Relaxed crystal structures

Cd2Zn3O5 (P4/mmm), relaxed in r2SCAN:
{"group": "P4/mmm", "cell": {"a": 3.142, "c": 11.975}, "sites": [["Cd", "2g", 0, 0, 0.3624], ["Zn", "1a", 0, 0, 0], ["Zn", "2h", 0.5, 0.5, 0.1709], ["O", "1c", 0.5, 0.5, 0], ["O", "2g", 0, 0, 0.1696], ["O", "2h", 0.5, 0.5, 0.3512]]}

Cd2Zn3O5 (P21), relaxed in r2SCAN:
{"group": "P2_1", "cell": {"a": 5.811, "b": 5.411, "c": 9.01, "beta": 108.92}, "sites": [["Cd", "2a", 0.9312, 0, 0.6939], ["Cd", "2a", 0.5354, -0.0031, 0.8985], ["Zn", "2a", 0.1289, 0.0007, 0.1067], ["Zn", "2a", 0.7283, 0.0006, 0.3064], ["Zn", "2a", 0.3334, -0.0006, 0.4913], ["O", "2a", 0.9425, 0.4106, 0.6992], ["O", "2a", 0.5381, 0.4065, 0.8839], ["O", "2a", 0.1014, 0.3629, 0.085], ["O", "2a", 0.7231, 0.3639, 0.3218], ["O", "2a", 0.355, 0.363, 0.5149]]}

Cd2Zn3O5 (P3m1), relaxed in r2SCAN:
{"group": "P3m1", "cell": {"a": 3.27, "c": 106.586}, "sites": [["O", "1a", 0, 0, 0], ["Cd", "1b", "1/3", "2/3", 0.0161], ["O", "1c", "2/3", "1/3", 0.0279], ["Cd", "1a", 0, 0, 0.0421], ["O", "1b", "1/3", "2/3", 0.0543], ["Cd", "1c", "2/3", "1/3", 0.0681], ["O", "1a", 0, 0, 0.0805], ["Cd", "1b", "1/3", "2/3", 0.0941], ["O", "1c", "2/3", "1/3", 0.1066], ["Cd", "1a", 0, 0, 0.12], ["O", "1b", "1/3", "2/3", 0.1327], ["Cd", "1c", "2/3", "1/3", 0.146], ["O", "1a", 0, 0, 0.1587], ["Cd", "1b", "1/3", "2/3", 0.1719], ["O", "1c", "2/3", "1/3", 0.1847], ["Cd", "1a", 0, 0, 0.1979], ["O", "1b", "1/3", "2/3", 0.2106], ["Cd", "1c", "2/3", "1/3", 0.2238], ["O", "1a", 0, 0, 0.2366], ["Cd", "1b", "1/3", "2/3", 0.2498], ["O", "1c", "2/3", "1/3", 0.2626], ["Cd", "1a", 0, 0, 0.2757], ["O", "1b", "1/3", "2/3", 0.2885], ["Cd", "1c", "2/3", "1/3", 0.3017], ["O", "1a", 0, 0, 0.3145], ["Cd", "1b", "1/3", "2/3", 0.3276], ["O", "1c", "2/3", "1/3", 0.3404], ["Cd", "1a", 0, 0, 0.3536], ["O", "1b", "1/3", "2/3", 0.3663], ["Cd", "1c", "2/3", "1/3", 0.3796], ["O", "1a", 0, 0, 0.3921], ["Cd", "1b", "1/3", "2/3", 0.4058], ["O", "1c", "2/3", "1/3", 0.4164], ["Zn", "1c", "2/3", "1/3", 0.4344], ["O", "1b", "1/3", "2/3", 0.4405], ["Zn", "1b", "1/3", "2/3", 0.459], ["O", "1a", 0, 0, 0.4648], ["Zn", "1a", 0, 0, 0.4833], ["O", "1c", "2/3", "1/3", 0.4891], ["Zn", "1c", "2/3", "1/3", 0.5076], ["O", "1a", 0, 0, 0.5133], ["Zn", "1a", 0, 0, 0.5319], ["O", "1c", "2/3", "1/3", 0.5376], ["Zn", "1c", "2/3", "1/3", 0.5561], ["O", "1a", 0, 0, 0.5618], ["Zn", "1a", 0, 0, 0.5803], ["O", "1c", "2/3", "1/3", 0.586], ["Zn", "1c", "2/3", "1/3", 0.6046], ["O", "1a", 0, 0, 0.6103], ["Zn", "1a", 0, 0, 0.6288], ["O", "1c", "2/3", "1/3", 0.6345], ["Zn", "1c", "2/3", "1/3", 0.653], ["O", "1a", 0, 0, 0.6587], ["Zn", "1a", 0, 0, 0.6773], ["O", "1c", "2/3", "1/3", 0.683], ["Zn", "1c", "2/3", "1/3", 0.7015], ["O", "1a", 0, 0, 0.7072], ["Zn", "1a", 0, 0, 0.7257], ["O", "1c", "2/3", "1/3", 0.7315], ["Zn", "1c", "2/3", "1/3", 0.75], ["O", "1a", 0, 0, 0.7557], ["Zn", "1a", 0, 0, 0.7742], ["O", "1c", "2/3", "1/3", 0.7799], ["Zn", "1c", "2/3", "1/3", 0.7984], ["O", "1a", 0, 0, 0.8042], ["Zn", "1a", 0, 0, 0.8227], ["O", "1c", "2/3", "1/3", 0.8284], ["Zn", "1c", "2/3", "1/3", 0.8469], ["O", "1a", 0, 0, 0.8527], ["Zn", "1a", 0, 0, 0.8712], ["O", "1c", "2/3", "1/3", 0.8769], ["Zn", "1c", "2/3", "1/3", 0.8954], ["O", "1a", 0, 0, 0.9012], ["Zn", "1a", 0, 0, 0.9197], ["O", "1c", "2/3", "1/3", 0.9255], ["Zn", "1c", "2/3", "1/3", 0.944], ["O", "1a", 0, 0, 0.9499], ["Zn", "1a", 0, 0, 0.9683], ["O", "1c", "2/3", "1/3", 0.9744], ["Zn", "1c", "2/3", "1/3", 0.9926]]}

Cd2Zn3O5 (Cmc21), relaxed in r2SCAN:
{"group": "Cmc2_1", "cell": {"a": 3.283, "b": 120.985, "c": 5.008}, "sites": [["Zn", "4a", 0, 0.0078, -0.0037], ["O", "4a", 0, 0.0078, 0.3912], ["Zn", "4a", 0, 0.5156, 0.4963], ["O", "4a", 0, 0.5156, 0.8912], ["Zn", "4a", 0, 0.5313, -0.0036], ["O", "4a", 0, 0.5313, 0.3913], ["Zn", "4a", 0, 0.0391, 0.4964], ["O", "4a", 0, 0.039, 0.8913], ["Zn", "4a", 0, 0.0547, -0.0033], ["O", "4a", 0, 0.0547, 0.3916], ["Zn", "4a", 0, 0.5625, 0.4966], ["O", "4a", 0, 0.5625, 0.8915], ["Zn", "4a", 0, 0.5781, -0.0029], ["O", "4a", 0, 0.5782, 0.392], ["Zn", "4a", 0, 0.086, 0.4969], ["O", "4a", 0, 0.0859, 0.8917], ["Zn", "4a", 0, 0.1015, -0.0021], ["O", "4a", 0, 0.1017, 0.3927], ["Zn", "4a", 0, 0.6096, 0.4973], ["O", "4a", 0, 0.6092, 0.892], ["Zn", "4a", 0, 0.6247, 0], ["O", "4a", 0, 0.6253, 0.3941], ["Zn", "4a", 0, 0.1334, 0.4939], ["O", "4a", 0, 0.1324, 0.8926], ["Cd", "4a", 0, 0.1497, 0.9808], ["O", "4a", 0, 0.1494, 0.438], ["Cd", "4a", 0, 0.662, 0.4703], ["O", "4a", 0, 0.6624, 0.9509], ["Cd", "4a", 0, 0.1761, 0.9655], ["O", "4a", 0, 0.1758, 0.4566], ["Cd", "4a", 0, 0.6892, 0.463], ["O", "4a", 0, 0.6894, 0.9587], ["Cd", "4a", 0, 0.2029, 0.9618], ["O", "4a", 0, 0.2028, 0.4597], ["Cd", "4a", 0, 0.7163, 0.4611], ["O", "4a", 0, 0.7163, 0.9602], ["Cd", "4a", 0, 0.2298, 0.9609], ["O", "4a", 0, 0.2298, 0.4604], ["Cd", "4a", 0, 0.7432, 0.4609], ["O", "4a", 0, 0.7433, 0.9606]]}

Cd2Zn3O5 (Pmn21), relaxed in r2SCAN:
{"group": "Pmn2_1", "cell": {"a": 3.266, "b": 60.364, "c": 5.023}, "sites": [["Zn", "2a", 0, 0.0079, -0.002], ["O", "2a", 0, 0.0079, 0.3915], ["Zn", "2a", 0, 0.0392, 0.498], ["O", "2a", 0, 0.0392, 0.8914], ["Zn", "2a", 0, 0.9451, 0.498], ["O", "2a", 0, 0.945, 0.8915], ["Zn", "2a", 0, 0.9137, -0.002], ["O", "2a", 0, 0.9138, 0.3914], ["Zn", "2a", 0, 0.102, -0.002], ["O", "2a", 0, 0.1021, 0.3915], ["Zn", "2a", 0, 0.1334, 0.4979], ["O", "2a", 0, 0.1333, 0.8913], ["Zn", "2a", 0, 0.851, 0.4979], ["O", "2a", 0, 0.8507, 0.8915], ["Zn", "2a", 0, 0.8194, -0.0024], ["O", "2a", 0, 0.8198, 0.3909], ["Zn", "2a", 0, 0.196, -0.0026], ["O", "2a", 0, 0.1965, 0.3912], ["Zn", "2a", 0, 0.2279, 0.4977], ["O", "2a", 0, 0.2271, 0.8901], ["Zn", "2a", 0, 0.7569, 0.4945], ["O", "2a", 0, 0.756, 0.8893], ["Zn", "2a", 0, 0.7252, 0], ["O", "2a", 0, 0.7264, 0.3876], ["Cd", "2a", 0, 0.2969, 0.9752], ["O", "2a", 0, 0.2951, 0.436], ["Cd", "2a", 0, 0.6759, 0.9681], ["O", "2a", 0, 0.6754, 0.4509], ["Cd", "2a", 0, 0.3512, 0.964], ["O", "2a", 0, 0.3507, 0.4549], ["Cd", "2a", 0, 0.6219, 0.9625], ["O", "2a", 0, 0.6217, 0.4572], ["Cd", "2a", 0, 0.4053, 0.9614], ["O", "2a", 0, 0.4051, 0.4585], ["Cd", "2a", 0, 0.5677, 0.9609], ["O", "2a", 0, 0.5676, 0.4592], ["Cd", "2a", 0, 0.4594, 0.9606], ["O", "2a", 0, 0.4593, 0.4597], ["Cd", "2a", 0, 0.5136, 0.9605], ["O", "2a", 0, 0.5135, 0.4599]]}

Cd2Zn3O5 (Pmn21), relaxed in r2SCAN:
{"group": "Pmn2_1", "cell": {"a": 3.241, "b": 65.385, "c": 4.657}, "sites": [["Zn", "2a", 0, 0.0121, 0.0068], ["O", "2a", 0, 0.9879, 0.7518], ["Zn", "2a", 0, 0.9637, 0.0068], ["O", "2a", 0, 0.0363, 0.7518], ["Zn", "2a", 0, 0.0606, 0.0068], ["O", "2a", 0, 0.9394, 0.7517], ["Zn", "2a", 0, 0.9152, 0.0068], ["O", "2a", 0, 0.0848, 0.7517], ["Zn", "2a", 0, 0.109, 0.0067], ["O", "2a", 0, 0.891, 0.7517], ["Zn", "2a", 0, 0.8668, 0.0067], ["O", "2a", 0, 0.1332, 0.7517], ["Zn", "2a", 0, 0.1575, 0.0066], ["O", "2a", 0, 0.8426, 0.7516], ["Zn", "2a", 0, 0.8184, 0.0067], ["O", "2a", 0, 0.1817, 0.7517], ["Zn", "2a", 0, 0.2059, 0.0065], ["O", "2a", 0, 0.7942, 0.7514], ["Zn", "2a", 0, 0.7701, 0.0073], ["O", "2a", 0, 0.2301, 0.7514], ["Zn", "2a", 0, 0.2548, 0], ["O", "2a", 0, 0.746, 0.7485], ["Zn", "2a", 0, 0.7221, -0.0105], ["O", "2a", 0, 0.2792, 0.7611], ["Cd", "2a", 0, 0.6939, 0.4021], ["O", "2a", 0, 0.6936, 0.8762], ["Cd", "2a", 0, 0.3311, 0.3943], ["O", "2a", 0, 0.3313, 0.8907], ["Cd", "2a", 0, 0.6426, 0.3926], ["O", "2a", 0, 0.6427, 0.8922], ["Cd", "2a", 0, 0.3832, 0.3924], ["O", "2a", 0, 0.3833, 0.8923], ["Cd", "2a", 0, 0.5908, 0.3924], ["O", "2a", 0, 0.5908, 0.8923], ["Cd", "2a", 0, 0.4351, 0.3923], ["O", "2a", 0, 0.4351, 0.8923], ["Cd", "2a", 0, 0.5389, 0.3923], ["O", "2a", 0, 0.5389, 0.8923], ["Cd", "2a", 0, 0.487, 0.3923], ["O", "2a", 0, 0.487, 0.8923]]}

Cd2Zn3O5 (C2), relaxed in r2SCAN:
{"group": "C2", "cell": {"a": 10.461, "b": 4.779, "c": 7.554, "beta": 134.85}, "sites": [["Zn", "2a", 0, 0, 0], ["Cd", "4c", 0.4069, -0.0001, 0.6081], ["Zn", "4c", 0.7971, -0.0025, 0.1903], ["O", "4c", 0.1958, 0.2465, 0.2726], ["O", "4c", 0.6157, 0.2702, 0.9269], ["O", "2b", 0, 0.1968, 0.5]]}

Cd2Zn3O5 (Cmc21), relaxed in r2SCAN:
{"group": "Cmc2_1", "cell": {"a": 3.191, "b": 29.9, "c": 5.332}, "sites": [["Zn", "4a", 0, 0.0311, 0], ["O", "4a", 0, 0.028, 0.3649], ["Cd", "4a", 0, 0.5733, 0.4924], ["O", "4a", 0, 0.5708, 0.9161], ["Cd", "4a", 0, 0.1297, 0.9917], ["O", "4a", 0, 0.1325, 0.4161], ["Zn", "4a", 0, 0.672, 0.5021], ["O", "4a", 0, 0.6749, 0.8666], ["Zn", "4a", 0, 0.7351, -0.0037], ["O", "4a", 0, 0.7323, 0.3683]]}

Cd2Zn3O5 (Cmc21), relaxed in r2SCAN:
{"group": "Cmc2_1", "cell": {"a": 3.24, "b": 121.481, "c": 4.984}, "sites": [["Zn", "4a", 0, 0.0078, -0.0018], ["O", "4a", 0, 0.0078, 0.3946], ["Zn", "4a", 0, 0.5158, 0.4982], ["O", "4a", 0, 0.5159, 0.8946], ["Zn", "4a", 0, 0.5314, -0.0015], ["O", "4a", 0, 0.5314, 0.3948], ["Zn", "4a", 0, 0.0394, 0.4985], ["O", "4a", 0, 0.0395, 0.8949], ["Zn", "4a", 0, 0.055, -0.0012], ["O", "4a", 0, 0.055, 0.3951], ["Zn", "4a", 0, 0.5631, 0.4988], ["O", "4a", 0, 0.5631, 0.8951], ["Zn", "4a", 0, 0.5786, -0.0009], ["O", "4a", 0, 0.5786, 0.3954], ["Zn", "4a", 0, 0.0867, 0.4987], ["O", "4a", 0, 0.0867, 0.8952], ["Zn", "4a", 0, 0.1022, 0], ["O", "4a", 0, 0.1023, 0.3958], ["Zn", "4a", 0, 0.6105, 0.4968], ["O", "4a", 0, 0.6102, 0.8944], ["Zn", "4a", 0, 0.6255, 0.0045], ["O", "4a", 0, 0.626, 0.3979], ["Zn", "4a", 0, 0.1355, 0.4936], ["O", "4a", 0, 0.1347, 0.9019], ["Cd", "4a", 0, 0.6488, 0.973], ["O", "4a", 0, 0.6482, 0.4539], ["Cd", "4a", 0, 0.1618, 0.4676], ["O", "4a", 0, 0.162, 0.9601], ["Cd", "4a", 0, 0.6756, 0.9654], ["O", "4a", 0, 0.6755, 0.4625], ["Cd", "4a", 0, 0.189, 0.4646], ["O", "4a", 0, 0.1891, 0.9635], ["Cd", "4a", 0, 0.7026, 0.9642], ["O", "4a", 0, 0.7026, 0.4639], ["Cd", "4a", 0, 0.2161, 0.4641], ["O", "4a", 0, 0.2162, 0.9641], ["Cd", "4a", 0, 0.7297, 0.964], ["O", "4a", 0, 0.7297, 0.4641], ["Cd", "4a", 0, 0.2432, 0.464], ["O", "4a", 0, 0.2432, 0.9642]]}

Cd2Zn3O5 (Cmc21), relaxed in r2SCAN:
{"group": "Cmc2_1", "cell": {"a": 3.287, "b": 60.605, "c": 5.041}, "sites": [["Cd", "4a", 0, 0.1578, -0.0104], ["Cd", "4a", 0, 0.2103, 0.003], ["Cd", "4a", 0, 0.2638, 0.005], ["Cd", "4a", 0, 0.3179, 0], ["Zn", "4a", 0, 0.0312, 0.474], ["Zn", "4a", 0, 0.0619, 0.9735], ["Zn", "4a", 0, 0.1253, 0.4782], ["Zn", "4a", 0, 0.3919, 0.4721], ["Zn", "4a", 0, 0.422, 0.9742], ["Zn", "4a", 0, 0.4846, 0.4739], ["O", "4a", 0, 0.0308, 0.0818], ["O", "4a", 0, 0.0625, 0.5813], ["O", "4a", 0, 0.1232, 0.0826], ["O", "4a", 0, 0.1571, 0.5377], ["O", "4a", 0, 0.2096, 0.5199], ["O", "4a", 0, 0.2633, 0.5183], ["O", "4a", 0, 0.3169, 0.5248], ["O", "4a", 0, 0.3907, 0.0809], ["O", "4a", 0, 0.4228, 0.5822], ["O", "4a", 0, 0.4842, 0.0816]]}
